Relaxed structures from a DFT study of HfCl4 adsorbed on bare NiSi(010), in the setting Pnma, whose b is the shortest axis

They can include metastable forms and reference structures, such as a clean host or a free molecule. Learned potentials proposed many of the starting structures, and made any amorphous part.

A slab (Cl4HfNi40Si40), relaxed in r2SCAN+rVV10 with the first 32 atoms held:
85
Lattice="10.1792 0 0 0 11.0949 0 0 0 28" pbc="T T F"
Si 4.181 0.468 5
Si 9.271 0.468 5
Si 1.636 2.305 5
Si 6.726 2.305 5
Ni 5.048 3.819 5
Ni 10.138 3.819 5
Ni 2.503 4.502 5
Ni 7.593 4.502 5
Si 4.181 6.016 5
Si 9.271 6.016 5
Si 1.636 7.853 5
Si 6.726 7.853 5
Ni 5.048 9.367 5
Ni 10.138 9.367 5
Ni 2.503 10.049 5
Ni 7.593 10.049 5
Ni 2.586 1.046 6.674
Ni 7.676 1.046 6.674
Ni 0.041 1.728 6.674
Ni 5.131 1.728 6.674
Si 3.453 3.242 6.674
Si 8.543 3.242 6.674
Si 0.908 5.079 6.674
Si 5.998 5.079 6.674
Ni 2.586 6.593 6.674
Ni 7.676 6.593 6.674
Ni 0.041 7.276 6.674
Ni 5.131 7.276 6.674
Si 3.453 8.79 6.674
Si 8.543 8.79 6.674
Si 0.908 10.627 6.674
Si 5.998 10.627 6.674
Si 4.183 5.838 8.167
Si 9.287 5.881 8.195
Si 1.622 8.035 8.182
Si 6.735 8.046 8.216
Si 6.673 2.336 8.259
Ni 7.564 4.472 8.301
Si 4.166 0.548 8.396
Si 1.588 2.171 8.416
Ni 4.987 3.737 8.355
Ni 10.126 3.736 8.354
Ni 2.464 4.357 8.388
Ni 10.101 9.465 8.4
Ni 2.469 10.133 8.395
Ni 7.593 10.132 8.376
Si 9.347 0.55 8.467
Ni 5.014 9.488 8.458
Ni 2.585 6.584 9.539
Ni 7.686 6.623 9.62
Ni 5.134 7.23 9.615
Ni 0.053 7.255 9.649
Ni 7.633 1.201 9.823
Si 0.883 5.138 9.905
Si 5.993 5.136 9.889
Si 3.391 8.671 9.956
Si 8.547 8.738 10.037
Si 8.544 3.285 10.085
Ni 2.501 1.028 10.184
Ni 5.108 1.674 10.181
Si 3.5 3.236 10.178
Si 0.833 10.435 10.344
Si 6.538 10.428 10.446
Ni 10.123 1.536 10.522
Si 4.239 10.957 11.228
Ni 2.508 4.894 11.439
Ni 5.106 8.886 11.449
Ni 10.048 4.085 11.543
Ni 7.573 4.868 11.475
Si 9.382 6.281 11.531
Si 1.604 2.699 11.632
Ni 5.058 4.069 11.563
Si 4.347 6.289 11.572
Si 1.856 7.303 11.556
Si 6.786 7.28 11.616
Si 6.781 2.57 11.681
Ni 0.002 8.559 11.733
Ni 2.467 9.614 11.773
Si 8.262 0.693 11.918
Ni 7.755 9.394 12.045
Hf 0.329 11.06 13.21
Cl 2.1 1.967 13.602
Cl 9.268 8.948 13.791
Cl 2.319 9.868 14.063
Cl 9.574 0.929 15.136

A slab (Cl4HfNi40Si40), relaxed in rev-vdW-DF2 with the first 32 atoms held:
85
Lattice="10.2708 0 0 0 11.1947 0 0 0 28.252" pbc="T T F"
Si 4.219 0.472 5.045
Si 9.354 0.472 5.045
Si 1.651 2.326 5.045
Si 6.787 2.326 5.045
Ni 5.093 3.853 5.045
Ni 10.229 3.853 5.045
Ni 2.526 4.543 5.045
Ni 7.661 4.543 5.045
Si 4.219 6.07 5.045
Si 9.354 6.07 5.045
Si 1.651 7.924 5.045
Si 6.787 7.924 5.045
Ni 5.093 9.451 5.045
Ni 10.229 9.451 5.045
Ni 2.526 10.139 5.045
Ni 7.661 10.139 5.045
Ni 2.609 1.055 6.734
Ni 7.745 1.055 6.734
Ni 0.041 1.744 6.734
Ni 5.177 1.744 6.734
Si 3.484 3.271 6.734
Si 8.62 3.271 6.734
Si 0.916 5.125 6.734
Si 6.052 5.125 6.734
Ni 2.609 6.652 6.734
Ni 7.745 6.652 6.734
Ni 0.041 7.341 6.734
Ni 5.177 7.341 6.734
Si 3.484 8.869 6.734
Si 8.62 8.869 6.734
Si 0.916 10.723 6.734
Si 6.052 10.723 6.734
Si 4.204 5.887 8.244
Si 9.352 5.903 8.258
Si 1.61 8.101 8.262
Si 6.766 8.114 8.259
Ni 5.073 3.751 8.441
Ni 10.204 3.753 8.44
Ni 2.485 4.434 8.415
Ni 7.634 4.44 8.42
Ni 2.496 10.243 8.439
Ni 7.648 10.242 8.443
Si 4.184 0.578 8.463
Si 9.338 0.585 8.488
Si 1.626 2.223 8.486
Si 6.775 2.232 8.471
Ni 5.058 9.589 8.528
Ni 10.186 9.586 8.517
Ni 2.588 6.66 9.665
Ni 7.736 6.68 9.666
Ni 0.011 7.308 9.727
Ni 5.148 7.306 9.673
Si 0.893 5.182 9.985
Si 6.041 5.2 9.966
Si 3.374 8.777 10.007
Si 8.538 8.801 10.067
Ni 5.154 1.705 10.245
Ni 2.584 1.163 10.317
Ni 7.731 1.155 10.306
Ni 0.016 1.679 10.328
Si 3.53 3.375 10.262
Si 8.689 3.379 10.271
Si 6.209 10.653 10.326
Si 1.159 10.572 10.388
Ni 5.087 8.971 11.532
Si 4.143 0.051 11.641
Ni 2.489 5.01 11.629
Ni 7.627 5.027 11.622
Ni 10.229 9.005 11.589
Si 9.292 11.141 11.582
Si 6.742 2.799 11.71
Ni 5.042 4.248 11.695
Ni 10.18 4.234 11.73
Si 4.312 6.46 11.666
Si 9.47 6.452 11.737
Si 1.682 7.386 11.668
Si 6.865 7.424 11.658
Si 1.611 2.777 11.755
Ni 2.575 9.541 11.995
Ni 7.572 9.649 11.97
Cl 4.726 0.75 13.721
Hf 4.972 9.343 13.942
Cl 2.558 9.607 14.356
Cl 7.292 9.992 14.354
Cl 5.121 7.319 15.106

A slab (Cl4HfNi40Si40), relaxed in vdW-DF2 with the first 32 atoms held:
85
Lattice="10.5823 0 0 0 11.5342 0 0 0 29.1088" pbc="T T F"
Si 4.347 0.486 5.198
Si 9.638 0.486 5.198
Si 1.701 2.396 5.198
Si 6.992 2.396 5.198
Ni 5.248 3.97 5.198
Ni 10.54 3.97 5.198
Ni 2.602 4.68 5.198
Ni 7.894 4.68 5.198
Si 4.347 6.254 5.198
Si 9.638 6.254 5.198
Si 1.701 8.164 5.198
Si 6.992 8.164 5.198
Ni 5.248 9.738 5.198
Ni 10.54 9.738 5.198
Ni 2.602 10.447 5.198
Ni 7.894 10.447 5.198
Ni 2.688 1.087 6.938
Ni 7.98 1.087 6.938
Ni 0.043 1.796 6.938
Ni 5.334 1.796 6.938
Si 3.59 3.37 6.938
Si 8.881 3.37 6.938
Si 0.944 5.28 6.938
Si 6.236 5.28 6.938
Ni 2.688 6.854 6.938
Ni 7.98 6.854 6.938
Ni 0.043 7.564 6.938
Ni 5.334 7.564 6.938
Si 3.59 9.138 6.938
Si 8.881 9.138 6.938
Si 0.944 11.048 6.938
Si 6.236 11.048 6.938
Si 4.294 0.486 8.645
Si 9.611 0.474 8.645
Ni 10.544 3.98 8.646
Si 4.306 6.221 8.633
Si 9.6 6.217 8.622
Si 1.66 8.191 8.636
Si 6.962 8.205 8.634
Ni 7.901 10.437 8.644
Si 1.677 2.384 8.683
Si 6.964 2.407 8.65
Ni 5.256 3.994 8.684
Ni 2.606 4.632 8.674
Ni 7.898 4.645 8.658
Ni 5.251 9.793 8.747
Ni 10.541 9.778 8.665
Ni 2.604 10.426 8.671
Ni 10.574 7.509 10.323
Ni 7.982 1.15 10.393
Ni 0.019 1.726 10.397
Ni 5.309 1.748 10.389
Si 3.586 3.304 10.405
Si 8.943 3.348 10.402
Si 0.923 5.311 10.367
Si 6.292 5.349 10.368
Ni 2.626 6.879 10.354
Ni 7.96 6.926 10.359
Ni 5.298 7.521 10.356
Si 3.553 9.047 10.369
Si 8.902 9.117 10.378
Si 0.984 11.058 10.435
Si 6.306 11.12 10.428
Ni 2.651 1.125 10.502
Ni 5.243 4.008 11.849
Ni 2.532 4.648 11.901
Ni 7.908 4.714 11.913
Si 4.295 6.082 11.934
Ni 5.207 9.696 11.909
Ni 10.51 9.73 11.928
Si 4.31 0.306 12.008
Si 7.021 2.588 12.001
Ni 10.509 4.042 11.962
Si 6.995 8.281 12.032
Ni 2.583 10.292 11.993
Ni 7.884 10.412 11.959
Si 9.64 0.357 12.112
Si 1.623 2.517 12.134
Si 9.658 6.208 12.111
Si 1.602 8.163 12.096
Cl 4.706 1.049 14.084
Hf 4.764 9.736 14.508
Cl 4.698 7.376 14.92
Cl 2.6 10.229 15.392
Cl 6.695 10.288 15.77
